Relaxed structures from a DFT study of a Ga vacancy near the interface of Al2O3 on GaN(0001)

They can include metastable forms and reference structures, such as a clean host or a free molecule. Learned potentials proposed many of the starting structures, and made any amorphous part.

A periodic cell (Al52Ga74H4N75O79, charge +4, net moment 1 μB), relaxed in r2SCAN:
284
Lattice="11.4785 0 0 -0.4415 11.47 0 -0.3313 -0.3754 23.6772" pbc="T T T"
N 7.824 5.473 0.04
N 0.794 10.084 0.045
N 8.723 2.45 0.109
N 2.521 3.982 0.052
N 10.943 4.751 0.069
N 6.522 0.161 0.235
N 0.33 1.655 0.199
N 4.743 6.246 0.164
N 1.694 7.031 0.226
N 6.931 8.546 0.161
N 3.881 9.357 0.192
N 9.144 10.901 0.291
N 10.028 7.814 0.415
Ga 7.324 3.71 0.647
Ga 5.138 1.47 0.655
Ga 2.153 2.182 0.673
Ga 10.468 2.979 0.725
Ga 4.297 4.449 0.721
Ga 1.214 5.204 0.733
Ga 9.547 5.9 0.719
Ga 2.532 10.619 0.747
Ga 8.274 0.736 0.831
Ga 6.536 6.734 0.75
Ga 3.491 7.557 0.787
Ga 0.407 8.352 0.757
Ga 8.612 9.134 0.836
Ga 5.636 9.827 0.811
Ga 10.962 11.314 0.798
N 5.156 1.417 2.669
N 2.102 2.179 2.667
N 10.495 2.939 2.704
N 7.376 3.708 2.673
N 4.293 4.478 2.706
N 1.215 5.228 2.699
N 9.592 5.946 2.732
N 6.522 6.777 2.73
N 3.435 7.549 2.737
N 8.269 0.68 2.776
Ga 10.038 7.766 2.805
N 0.368 8.289 2.756
N 8.699 9.092 2.817
N 5.627 9.845 2.767
N 2.485 10.584 2.766
N 10.953 11.327 2.78
Ga 6.485 0.179 3.349
Ga 3.407 0.912 3.334
Ga 0.354 1.676 3.325
Ga 8.714 2.476 3.336
Ga 5.615 3.194 3.302
Ga 2.542 3.951 3.326
Ga 10.952 4.708 3.328
Ga 7.807 5.472 3.313
Ga 4.751 6.253 3.329
Ga 1.681 6.992 3.317
Ga 6.925 8.553 3.369
Ga 3.849 9.338 3.353
Ga 0.751 10.036 3.431
Ga 9.162 10.893 3.368
N 1.838 6.857 5.24
N 6.502 0.184 5.313
N 3.386 0.895 5.31
N 0.357 1.67 5.304
N 8.737 2.491 5.312
N 5.618 3.213 5.28
N 2.536 3.96 5.306
N 10.958 4.725 5.306
N 7.835 5.523 5.285
N 4.776 6.286 5.302
N 6.954 8.587 5.33
N 3.84 9.351 5.324
N 9.174 10.922 5.333
N 0.697 9.933 5.551
Ga 5.158 1.443 5.947
Ga 7.357 3.706 5.943
Ga 4.307 4.496 5.914
Ga 3.471 7.572 5.948
Ga 8.238 0.744 5.963
Ga 2.109 2.189 5.982
Ga 10.511 2.915 5.978
Ga 1.224 5.211 5.991
Ga 9.533 5.678 6.039
Ga 6.526 6.797 5.956
Ga 5.587 9.896 5.962
Ga 2.57 10.615 6.041
Ga 11.323 -0.01 6.052
Ga 8.502 9.345 6.067
N 0.076 8.856 6.204
N 0.194 8.712 7.465
N 8.294 0.694 7.907
N 5.188 1.476 7.888
N 2.098 2.215 7.936
N 10.521 2.989 7.928
N 7.427 3.769 7.886
N 4.318 4.532 7.859
N 1.211 5.276 7.945
N 9.626 6.045 7.877
N 6.557 6.837 7.888
N 3.443 7.607 7.889
N 8.748 9.13 7.913
N 5.637 9.899 7.899
N -0.092 -0.023 7.966
N 2.58 10.674 7.953
Ga 5.646 3.252 8.515
Ga 4.809 6.296 8.506
Ga 10.025 7.814 8.511
Ga 6.513 0.229 8.575
Ga 3.456 0.982 8.617
Ga 8.739 2.477 8.561
Ga 2.606 3.961 8.564
Ga 10.918 4.757 8.623
Ga 7.824 5.542 8.589
Ga 6.945 8.63 8.558
Ga 3.886 9.395 8.585
Ga 0.842 10.248 8.629
Ga 9.19 10.943 8.633
Ga 0.354 1.735 8.674
Ga 1.894 6.887 8.657
N 5.647 3.275 10.426
N 4.795 6.34 10.411
N 10.109 7.786 10.439
N 6.5 0.272 10.504
N 3.41 0.946 10.547
N 8.754 2.472 10.481
N 2.614 3.997 10.502
N 7.834 5.559 10.518
N 1.717 7.046 10.537
N 7.002 8.686 10.459
N 3.872 9.396 10.493
N 0.81 10.034 10.54
N 9.226 10.911 10.541
N 0.355 1.661 10.637
N 10.885 4.766 10.556
Ga 1.231 5.214 11.038
Ga 7.406 3.737 11.071
Ga 4.397 4.571 11.093
Ga 6.524 6.885 11.107
Ga 3.531 7.621 11.123
Ga 8.79 9.13 11.096
Ga 5.652 9.955 11.104
Ga 8.281 0.697 11.21
Ga 5.162 1.542 11.19
Ga 2.14 2.229 11.233
Ga 10.478 2.943 11.188
Ga 2.556 10.631 11.231
Ga -0.059 -0.174 11.331
Ga 9.555 6.049 11.288
Ga 0.348 8.264 11.251
H 8.322 0.616 12.736
O 1.115 5.053 12.841
O 6.604 7.415 12.847
O 4.785 1.962 12.944
O 7.331 3.372 12.872
O 4.816 4.803 12.909
O 3.907 7.532 12.898
O 9.115 8.949 12.895
O 5.335 10.041 12.893
O 1.846 2.478 13.041
O 10.407 3.031 13.092
O 9.063 6.147 13.117
O 0.244 7.849 13.108
O -0.223 10.715 13.089
O 2.554 10.824 13.083
Al 8.164 7.689 13.69
Al 5.619 3.318 13.765
Al 0.525 3.617 13.82
Al 5.316 8.433 13.84
Al 8.729 2.922 13.917
Al 4.075 6.085 13.923
Al 0.872 6.408 13.953
Al 4.151 10.952 13.975
Al 10.584 9.213 14.096
Al 1.149 11.115 14.347
Al 2.87 2.392 14.516
O 2.472 6.198 14.738
O 8.681 1.341 14.751
O -0.247 5.248 14.835
Al 9.374 5.751 14.923
O 6.985 8.655 14.854
O 5.573 0.509 15.016
O 4.14 3.607 14.982
O 4.271 9.464 14.985
O 5.104 6.892 15.074
O 9.649 7.641 15.089
O 3.102 0.713 15.172
O 0.46 0.762 15.234
O 6.69 2.999 15.219
O 8.992 4.049 15.191
O 0.703 9.559 15.211
O 9.452 10.276 15.206
O 1.396 3.139 15.349
Al 10.176 0.534 15.398
Al 7.059 1.196 15.607
O 7.56 5.982 15.66
Al 7.974 9.676 15.948
Al 6.521 7.352 16.146
Al 7.466 4.258 16.287
Al 4.54 0.863 16.509
Al 2.494 6.542 16.473
Al -0.082 5.18 16.644
O 7.276 11.124 16.578
Al 0.653 2.044 16.659
Al 4.327 3.978 16.718
O 0.768 6.713 16.75
Al 4.112 9.205 16.678
O 10.343 1.58 16.814
O 2.668 8.239 16.849
Al 0.96 8.931 16.861
O 9.781 5.847 16.975
Al 9.595 7.623 17.04
O 7.967 8.307 17.092
O 6.17 1.479 17.219
O 3.806 2.376 17.257
O 5.906 4.554 17.346
O 3.185 5.22 17.407
O 5.353 8.085 17.369
O 10.732 8.915 17.428
O 0.141 3.694 17.532
O 4.007 10.789 17.483
O 8.495 3.859 17.78
Al 9.489 2.463 18.045
Al 7.128 0.375 18.095
O 1.531 1.439 18.145
O 1.527 9.811 18.448
Al 9.056 5.376 18.72
O 8.488 1.175 18.777
Al 3.266 2.306 18.941
O 9.678 7.202 19.019
Al 5.067 7.685 19.071
Al 10.289 9.358 19.091
Al 1.548 -0.037 19.169
Al 5.871 4.64 19.172
O 5.916 10.792 19.273
O -0.623 11.066 19.27
Al 0.321 3.48 19.379
O 2.154 3.681 19.41
Al 2.899 5.34 19.373
O 4.625 6.016 19.424
O 1.613 6.649 19.428
O 8.708 10.128 19.44
Al 4.103 10.657 19.379
O 10.547 2.232 19.472
O 3.741 8.818 19.459
O 3.384 0.59 19.605
O 10.664 4.95 19.575
Al 1.926 8.452 19.643
Al 9.877 0.529 19.695
O 4.807 3.258 19.651
O 7.506 5.223 19.709
Al -0.238 6.695 19.871
Al 7.12 9.683 19.881
O 6.495 8.089 19.96
O 0.077 8.535 20.104
O 1.568 -0.299 21.135
O 0.525 3.58 21.314
O 3.008 5.165 21.311
O 3.976 10.622 21.347
O 9.344 0.646 21.431
O 6.71 2.046 21.355
Al 5.223 2.918 21.506
O 5.782 4.75 21.541
O 2.019 8.623 21.478
O 3.413 2.269 21.563
O 8.92 3.85 21.579
Al 7.571 5.122 21.614
O 10.78 6.348 21.625
Al 3.152 0.446 21.657
Al 0.464 9.581 21.746
O 7.231 9.754 21.663
Al 2.232 3.628 21.81
Al 10.586 4.51 21.811
O 8.012 6.91 21.779
O 4.82 7.635 21.766
O 10.022 9.243 21.835
Al 8.327 2.125 21.886
Al 6.614 8.064 21.876
Al 4.463 5.887 21.964
Al 3.648 8.995 21.991
Al 8.762 10.482 22.125
Al 9.608 7.524 22.209
H 6.222 -0.242 22.889
H -0.022 1.243 22.853
H 1.377 6.683 22.881
N 3.076 0.491 23.663
N 5.243 2.843 23.661

A periodic cell (Al52Ga74H4N75O79, charge +4, net moment 1 μB), relaxed in r2SCAN:
284
Lattice="11.4785 0 0 -0.4415 11.47 0 -0.3313 -0.3754 23.6772" pbc="T T T"
N 7.812 5.479 0.05
N 0.792 10.098 0.041
N 8.725 2.461 0.119
N 2.506 4.004 0.084
N 10.948 4.763 0.097
N 6.52 0.173 0.235
N 0.328 1.665 0.213
N 4.724 6.262 0.19
N 1.687 7.044 0.24
N 6.919 8.551 0.159
N 3.873 9.36 0.204
N 9.143 10.911 0.289
N 10.013 7.819 0.419
Ga 5.135 1.482 0.658
Ga 2.149 2.198 0.691
Ga 10.469 2.987 0.743
Ga 7.317 3.715 0.654
Ga 4.289 4.46 0.741
Ga 9.534 5.899 0.724
Ga 0.394 8.366 0.739
Ga 2.532 10.634 0.742
Ga 8.274 0.745 0.833
Ga 1.208 5.235 0.781
Ga 6.523 6.742 0.758
Ga 3.471 7.57 0.822
Ga 8.596 9.149 0.824
Ga 5.631 9.838 0.807
Ga 10.961 11.321 0.8
N 5.16 1.428 2.671
N 2.095 2.212 2.688
N 10.503 2.949 2.723
N 7.371 3.71 2.68
N 4.279 4.49 2.724
N 9.576 5.952 2.74
N 6.498 6.782 2.739
N 0.333 8.319 2.727
N 8.279 0.685 2.778
N 1.206 5.302 2.781
N 3.39 7.568 2.798
Ga 10.01 7.775 2.761
N 8.68 9.101 2.803
N 5.631 9.857 2.76
N 2.5 10.607 2.755
N 10.963 11.327 2.789
Ga 6.492 0.19 3.349
Ga 3.409 0.939 3.334
Ga 8.716 2.482 3.343
Ga 5.608 3.204 3.31
Ga 7.789 5.476 3.318
Ga 4.727 6.264 3.345
Ga 0.356 1.673 3.35
Ga 2.527 3.988 3.357
Ga 10.936 4.722 3.354
Ga 1.622 7.088 3.393
Ga 6.915 8.557 3.368
Ga 3.862 9.365 3.358
Ga 0.781 10.038 3.405
Ga 9.167 10.889 3.366
N 6.524 0.192 5.311
N 3.389 0.93 5.306
N 0.369 1.592 5.324
N 8.747 2.485 5.316
N 5.6 3.223 5.285
N 2.484 4.054 5.332
N 10.947 4.726 5.324
N 7.801 5.51 5.287
N 4.715 6.304 5.311
N 6.946 8.571 5.325
N 3.885 9.375 5.317
N 9.202 10.876 5.328
N 1.497 7.355 5.512
N 0.813 9.749 5.515
Ga 4.286 4.507 5.937
Ga 8.271 0.731 5.966
Ga 5.17 1.446 5.953
Ga 2.095 2.219 5.991
Ga 10.533 2.869 5.988
Ga 7.347 3.687 5.952
Ga 1.169 5.303 6.049
Ga 6.495 6.788 5.966
Ga 3.483 7.626 5.988
Ga 5.615 9.907 5.968
Ga 2.613 10.633 6.013
Ga 9.491 5.634 6.058
N 0.736 8.432 6.129
Ga 8.482 9.326 6.066
Ga 10.947 11.303 6.051
N 0.507 8.362 7.55
N 8.321 0.668 7.903
N 5.197 1.454 7.889
N 2.11 2.21 7.936
N 10.54 2.95 7.931
N 7.434 3.744 7.889
N 4.326 4.516 7.868
N 9.627 6.012 7.883
N 6.559 6.814 7.889
N 3.476 7.592 7.901
N 8.792 9.093 7.893
N 5.669 9.886 7.898
N 2.584 10.645 7.925
N -0.051 -0.101 7.959
N 1.225 5.275 7.968
Ga 5.647 3.236 8.521
Ga 4.793 6.287 8.516
Ga 1.753 7.042 8.548
Ga 10.078 7.782 8.492
Ga 6.534 0.215 8.576
Ga 3.453 0.961 8.608
Ga 8.754 2.456 8.564
Ga 2.598 3.977 8.566
Ga 10.936 4.727 8.623
Ga 7.824 5.522 8.597
Ga 6.967 8.6 8.557
Ga 3.907 9.38 8.576
Ga 0.852 10.134 8.593
Ga 9.22 10.913 8.622
Ga 0.376 1.681 8.661
N 5.654 3.259 10.429
N 4.804 6.324 10.416
N 10.124 7.767 10.425
N 6.516 0.258 10.502
N 3.418 0.931 10.537
N 8.765 2.455 10.481
N 2.621 3.986 10.503
N 7.839 5.542 10.522
N 1.715 7.049 10.495
N 7.017 8.669 10.453
N 3.886 9.386 10.483
N 0.822 10.006 10.523
N 9.24 10.891 10.527
N 0.366 1.637 10.626
N 10.896 4.747 10.553
Ga 1.25 5.229 11.009
Ga 7.414 3.719 11.071
Ga 4.401 4.557 11.092
Ga 6.527 6.869 11.108
Ga 3.517 7.601 11.093
Ga 8.807 9.109 11.082
Ga 5.662 9.94 11.097
Ga 8.299 0.677 11.206
Ga 5.17 1.524 11.183
Ga 2.148 2.219 11.223
Ga 10.495 2.926 11.18
Ga 0.366 8.242 11.247
Ga 2.563 10.615 11.218
Ga 9.566 6.031 11.279
Ga -0.483 11.272 11.312
H 8.351 0.591 12.732
O 1.117 5.054 12.822
O 6.604 7.412 12.844
O 4.799 1.936 12.941
O 7.337 3.356 12.872
O 4.82 4.79 12.911
O 3.907 7.528 12.878
O 9.121 8.941 12.885
O 5.339 10.041 12.886
O 1.852 2.474 13.034
O 10.415 3.024 13.086
O 9.065 6.143 13.109
O 0.245 7.845 13.11
O -0.215 10.706 13.079
O 2.557 10.822 13.073
Al 8.166 7.688 13.682
Al 5.622 3.303 13.761
Al 0.534 3.618 13.804
Al 5.31 8.434 13.828
Al 8.741 2.917 13.912
Al 4.078 6.086 13.907
Al 0.877 6.402 13.94
Al 4.154 10.96 13.964
Al 10.59 9.207 14.084
Al 1.153 11.107 14.337
Al 2.866 2.385 14.513
O 2.476 6.192 14.73
O 8.685 1.339 14.75
O -0.243 5.249 14.829
O 6.985 8.655 14.848
Al 9.377 5.748 14.911
O 5.579 0.502 15.019
O 4.141 3.588 14.979
O 4.268 9.467 14.975
O 5.1 6.894 15.066
O 9.648 7.636 15.084
O 3.107 0.708 15.167
O 0.465 0.756 15.229
O 6.691 2.996 15.221
O 8.995 4.048 15.186
O 0.705 9.556 15.208
O 9.454 10.271 15.198
O 1.394 3.137 15.343
Al 10.181 0.529 15.393
Al 7.063 1.195 15.606
O 7.561 5.981 15.658
Al 7.975 9.676 15.94
Al 6.519 7.353 16.136
Al 7.468 4.258 16.282
Al 4.543 0.862 16.506
Al 2.498 6.541 16.464
Al -0.081 5.18 16.638
O 7.283 11.123 16.58
Al 0.653 2.043 16.653
Al 4.325 3.974 16.71
O 0.773 6.711 16.749
Al 4.111 9.208 16.668
O 10.346 1.574 16.813
O 2.671 8.237 16.848
Al 0.961 8.925 16.856
O 9.785 5.848 16.979
Al 9.594 7.622 17.028
O 7.967 8.309 17.088
O 6.172 1.478 17.219
O 3.809 2.374 17.259
O 5.904 4.552 17.341
O 3.186 5.218 17.402
O 5.353 8.089 17.364
O 10.733 8.91 17.427
O 0.135 3.693 17.531
O 4.005 10.789 17.484
O 8.496 3.86 17.779
Al 9.495 2.465 18.04
Al 7.132 0.375 18.094
O 1.533 1.44 18.143
O 1.526 9.812 18.448
Al 9.055 5.378 18.72
O 8.49 1.179 18.776
Al 3.256 2.309 18.936
O 9.673 7.205 19.026
Al 5.061 7.688 19.064
Al 10.283 9.355 19.087
Al 1.544 -0.036 19.166
Al 5.865 4.642 19.161
O 5.914 10.798 19.277
O -0.627 11.065 19.267
Al 0.318 3.488 19.381
O 2.148 3.686 19.409
Al 2.897 5.342 19.371
O 4.621 6.019 19.419
O 1.61 6.651 19.433
Al 4.1 10.66 19.378
O 10.549 2.236 19.474
O 3.739 8.822 19.465
O 8.705 10.13 19.451
O 3.383 0.597 19.614
O 10.663 4.954 19.581
Al 1.924 8.454 19.644
Al 9.877 0.534 19.696
O 4.802 3.266 19.658
O 7.5 5.216 19.712
Al -0.242 6.698 19.873
Al 7.114 9.685 19.883
O 6.485 8.093 19.963
O 0.072 8.539 20.106
O 1.562 -0.291 21.135
O 0.523 3.586 21.327
O 3.001 5.171 21.322
O 9.34 0.654 21.434
O 6.708 2.069 21.372
O 3.969 10.627 21.357
Al 5.215 2.934 21.509
O 2.012 8.627 21.482
O 3.404 2.284 21.579
O 8.923 3.862 21.597
O 5.77 4.765 21.561
Al 7.561 5.124 21.614
O 10.778 6.354 21.634
Al 3.146 0.457 21.656
Al 0.459 9.588 21.741
O 7.226 9.756 21.666
Al 2.224 3.641 21.834
Al 10.589 4.519 21.828
O 8.003 6.912 21.781
O 4.81 7.639 21.774
O 10.017 9.244 21.841
Al 8.329 2.136 21.894
Al 6.604 8.066 21.874
Al 4.449 5.896 21.985
Al 3.64 8.998 21.996
Al 8.758 10.488 22.12
Al 9.598 7.526 22.208
H 6.22 -0.228 22.888
H -0.021 1.256 22.867
H 1.386 6.677 22.895
N 3.069 0.508 23.669
N 5.234 2.857 23.674

A periodic cell (Al52Ga74H4N75O79, charge +3), relaxed in r2SCAN:
284
Lattice="11.4785 0 0 -0.4415 11.47 0 -0.3313 -0.3754 23.6772" pbc="T T T"
N 0.79 10.095 0.041
N 8.724 2.46 0.119
N 2.504 4.005 0.087
N 10.946 4.767 0.108
N 7.816 5.482 0.051
N 6.518 0.173 0.237
N 0.327 1.667 0.213
N 4.721 6.264 0.193
N 1.683 7.047 0.244
N 6.922 8.552 0.16
N 3.872 9.36 0.209
N 9.143 10.907 0.291
N 10.015 7.821 0.399
Ga 5.133 1.482 0.666
Ga 2.148 2.197 0.7
Ga 7.318 3.718 0.661
Ga 4.288 4.462 0.75
Ga 9.536 5.917 0.738
Ga 8.274 0.742 0.839
Ga 10.468 2.989 0.752
Ga 1.209 5.239 0.796
Ga 6.522 6.743 0.765
Ga 3.464 7.57 0.837
Ga 0.386 8.366 0.758
Ga 8.607 9.138 0.833
Ga 5.632 9.836 0.816
Ga 2.527 10.632 0.757
Ga 10.962 11.32 0.809
N 5.158 1.429 2.674
N 2.095 2.21 2.689
N 10.5 2.951 2.725
N 7.37 3.713 2.681
N 4.28 4.491 2.726
N 9.576 5.961 2.748
N 6.495 6.783 2.742
N 0.334 8.321 2.734
N 8.276 0.686 2.779
N 1.205 5.301 2.78
N 3.383 7.566 2.802
Ga 10.018 7.78 2.831
N 8.682 9.1 2.807
N 5.63 9.857 2.764
N 2.494 10.605 2.757
N 10.96 11.33 2.784
Ga 3.406 0.932 3.347
Ga 5.606 3.205 3.32
Ga 7.787 5.479 3.329
Ga 6.49 0.189 3.358
Ga 0.354 1.673 3.356
Ga 8.714 2.482 3.351
Ga 2.525 3.988 3.365
Ga 10.937 4.722 3.363
Ga 4.721 6.269 3.359
Ga 1.614 7.085 3.438
Ga 6.915 8.558 3.378
Ga 3.857 9.364 3.372
Ga 0.773 10.04 3.448
Ga 9.168 10.893 3.374
N 6.526 0.194 5.315
N 3.386 0.918 5.314
N 0.366 1.597 5.324
N 8.746 2.485 5.319
N 5.601 3.223 5.29
N 2.485 4.051 5.333
N 10.945 4.725 5.325
N 7.803 5.515 5.293
N 4.706 6.313 5.319
N 6.958 8.571 5.329
N 3.896 9.375 5.322
N 9.199 10.879 5.328
N 1.509 7.319 5.496
N 0.808 9.789 5.497
Ga 4.285 4.512 5.938
Ga 8.275 0.726 5.968
Ga 5.163 1.441 5.956
Ga 2.096 2.217 5.99
Ga 10.535 2.875 5.989
Ga 7.351 3.692 5.956
Ga 1.174 5.334 6.032
Ga 6.487 6.792 5.968
Ga 3.433 7.633 5.991
N 0.477 8.357 6.036
Ga 5.619 9.904 5.972
Ga 2.578 10.599 6.014
Ga -0.512 11.284 6.033
Ga 9.504 5.663 6.056
Ga 8.515 9.309 6.064
N 0.461 8.347 7.616
N 8.323 0.672 7.906
N 5.201 1.457 7.892
N 2.113 2.212 7.936
N 10.542 2.951 7.932
N 7.435 3.748 7.893
N 4.329 4.518 7.87
N 9.628 6.018 7.886
N 6.561 6.816 7.891
N 3.48 7.594 7.91
N 8.794 9.092 7.897
N 5.676 9.889 7.903
N 2.589 10.647 7.933
N -0.045 -0.103 7.951
N 1.229 5.28 7.962
Ga 5.648 3.239 8.518
Ga 4.79 6.295 8.511
Ga 1.737 7.069 8.528
Ga 10.139 7.801 8.464
Ga 6.537 0.216 8.574
Ga 3.453 0.955 8.602
Ga 0.378 1.673 8.649
Ga 8.758 2.459 8.559
Ga 2.594 3.985 8.556
Ga 10.941 4.734 8.61
Ga 7.835 5.532 8.589
Ga 6.981 8.603 8.55
Ga 3.91 9.38 8.572
Ga 0.852 10.104 8.571
Ga 9.228 10.91 8.609
N 5.656 3.261 10.431
N 4.806 6.325 10.417
N 10.127 7.766 10.422
N 6.519 0.26 10.504
N 3.421 0.934 10.538
N 8.767 2.458 10.48
N 2.622 3.988 10.499
N 10.898 4.749 10.547
N 7.841 5.543 10.519
N 1.718 7.051 10.495
N 7.021 8.67 10.451
N 3.891 9.388 10.485
N 0.825 10.009 10.52
N 9.243 10.892 10.521
N 0.368 1.638 10.621
Ga 1.252 5.235 10.997
Ga 7.416 3.722 11.066
Ga 4.401 4.56 11.084
Ga 6.53 6.872 11.098
Ga 3.515 7.601 11.084
Ga 8.817 9.105 11.068
Ga 5.666 9.939 11.089
Ga 8.305 0.676 11.198
Ga 5.171 1.526 11.18
Ga 2.148 2.222 11.211
Ga 10.499 2.93 11.167
Ga 0.368 8.243 11.236
Ga 2.562 10.616 11.209
Ga 9.57 6.04 11.262
Ga -0.477 11.27 11.298
H 8.36 0.598 12.725
O 1.116 5.054 12.816
O 6.604 7.409 12.841
O 4.802 1.936 12.945
O 7.338 3.362 12.872
O 4.814 4.789 12.911
O 3.906 7.529 12.876
O 9.122 8.948 12.881
O 5.348 10.038 12.885
O 1.855 2.474 13.029
O 10.418 3.023 13.081
O 9.066 6.146 13.104
O 0.245 7.851 13.113
O -0.214 10.71 13.076
O 2.562 10.826 13.073
Al 8.167 7.691 13.668
Al 5.623 3.307 13.756
Al 0.538 3.615 13.793
Al 5.311 8.429 13.819
Al 8.746 2.917 13.902
Al 4.073 6.087 13.903
Al 0.874 6.401 13.931
Al 4.162 10.953 13.954
Al 10.594 9.21 14.07
Al 1.154 11.112 14.328
Al 2.87 2.388 14.506
O 8.683 1.341 14.749
O 2.471 6.195 14.73
O -0.247 5.252 14.826
O 6.986 8.652 14.845
Al 9.374 5.749 14.899
O 5.577 0.497 15.018
O 4.141 3.589 14.981
O 4.269 9.463 14.972
O 5.099 6.89 15.064
O 9.648 7.635 15.083
O 3.102 0.716 15.174
O 0.463 0.76 15.221
O 6.685 2.996 15.222
O 8.994 4.047 15.181
O 0.709 9.566 15.209
O 9.456 10.27 15.195
O 1.394 3.139 15.338
Al 10.179 0.527 15.385
Al 7.06 1.196 15.602
O 7.558 5.977 15.659
Al 7.976 9.673 15.935
Al 6.519 7.351 16.13
Al 7.469 4.254 16.28
Al 4.538 0.86 16.502
Al 2.49 6.536 16.465
Al 0.654 2.037 16.645
Al -0.09 5.171 16.635
O 7.282 11.121 16.575
Al 4.328 3.974 16.71
Al 4.109 9.204 16.663
O 10.346 1.561 16.813
O 0.77 6.691 16.766
O 2.664 8.236 16.843
Al 0.963 8.945 16.858
O 9.779 5.849 16.979
Al 9.598 7.624 17.017
O 7.969 8.308 17.084
O 6.17 1.473 17.217
O 3.811 2.374 17.263
O 5.907 4.547 17.345
O 3.19 5.218 17.401
O 5.353 8.087 17.36
O 10.737 8.91 17.426
O 0.122 3.678 17.523
O 4.003 10.785 17.48
O 8.499 3.856 17.776
Al 9.503 2.464 18.036
Al 7.134 0.373 18.09
O 1.532 1.432 18.137
O 1.53 9.815 18.45
Al 9.056 5.38 18.714
O 8.491 1.18 18.771
Al 3.257 2.31 18.939
O 9.675 7.216 19.027
Al 5.062 7.687 19.062
Al 10.276 9.341 19.091
Al 1.54 -0.037 19.17
Al 5.867 4.642 19.166
O 5.911 10.8 19.275
O -0.63 11.056 19.272
Al 0.314 3.491 19.379
O 2.143 3.686 19.398
Al 2.901 5.339 19.373
O 4.624 6.019 19.416
O 1.619 6.651 19.438
O 8.698 10.129 19.436
Al 4.097 10.66 19.375
O 10.552 2.232 19.475
O 3.739 8.821 19.456
O 3.383 0.597 19.613
O 10.669 4.96 19.552
Al 1.926 8.454 19.646
Al 9.874 0.528 19.693
O 4.799 3.269 19.663
O 7.504 5.215 19.711
Al -0.237 6.695 19.867
Al 7.112 9.687 19.883
O 6.484 8.095 19.962
O 0.079 8.535 20.104
O 1.562 -0.29 21.135
O 0.522 3.597 21.325
O 3.007 5.165 21.32
O 9.336 0.651 21.43
O 6.71 2.078 21.367
O 3.967 10.625 21.355
Al 5.214 2.938 21.519
O 2.016 8.63 21.481
O 3.399 2.284 21.578
O 8.929 3.863 21.597
O 5.772 4.77 21.56
Al 7.565 5.127 21.62
O 10.776 6.347 21.624
Al 3.145 0.456 21.664
Al 0.46 9.588 21.747
O 7.227 9.757 21.664
Al 2.222 3.642 21.846
O 8.003 6.914 21.774
O 4.809 7.64 21.773
O 10.015 9.247 21.826
Al 8.33 2.138 21.898
Al 10.591 4.519 21.856
Al 6.604 8.067 21.879
Al 4.449 5.898 21.993
Al 3.639 9 22.009
Al 8.758 10.487 22.127
Al 9.601 7.527 22.2
H 6.217 -0.229 22.891
H -0.022 1.258 22.868
H 1.38 6.682 22.9
N 3.068 0.506 23.67
N 5.233 2.858 23.671
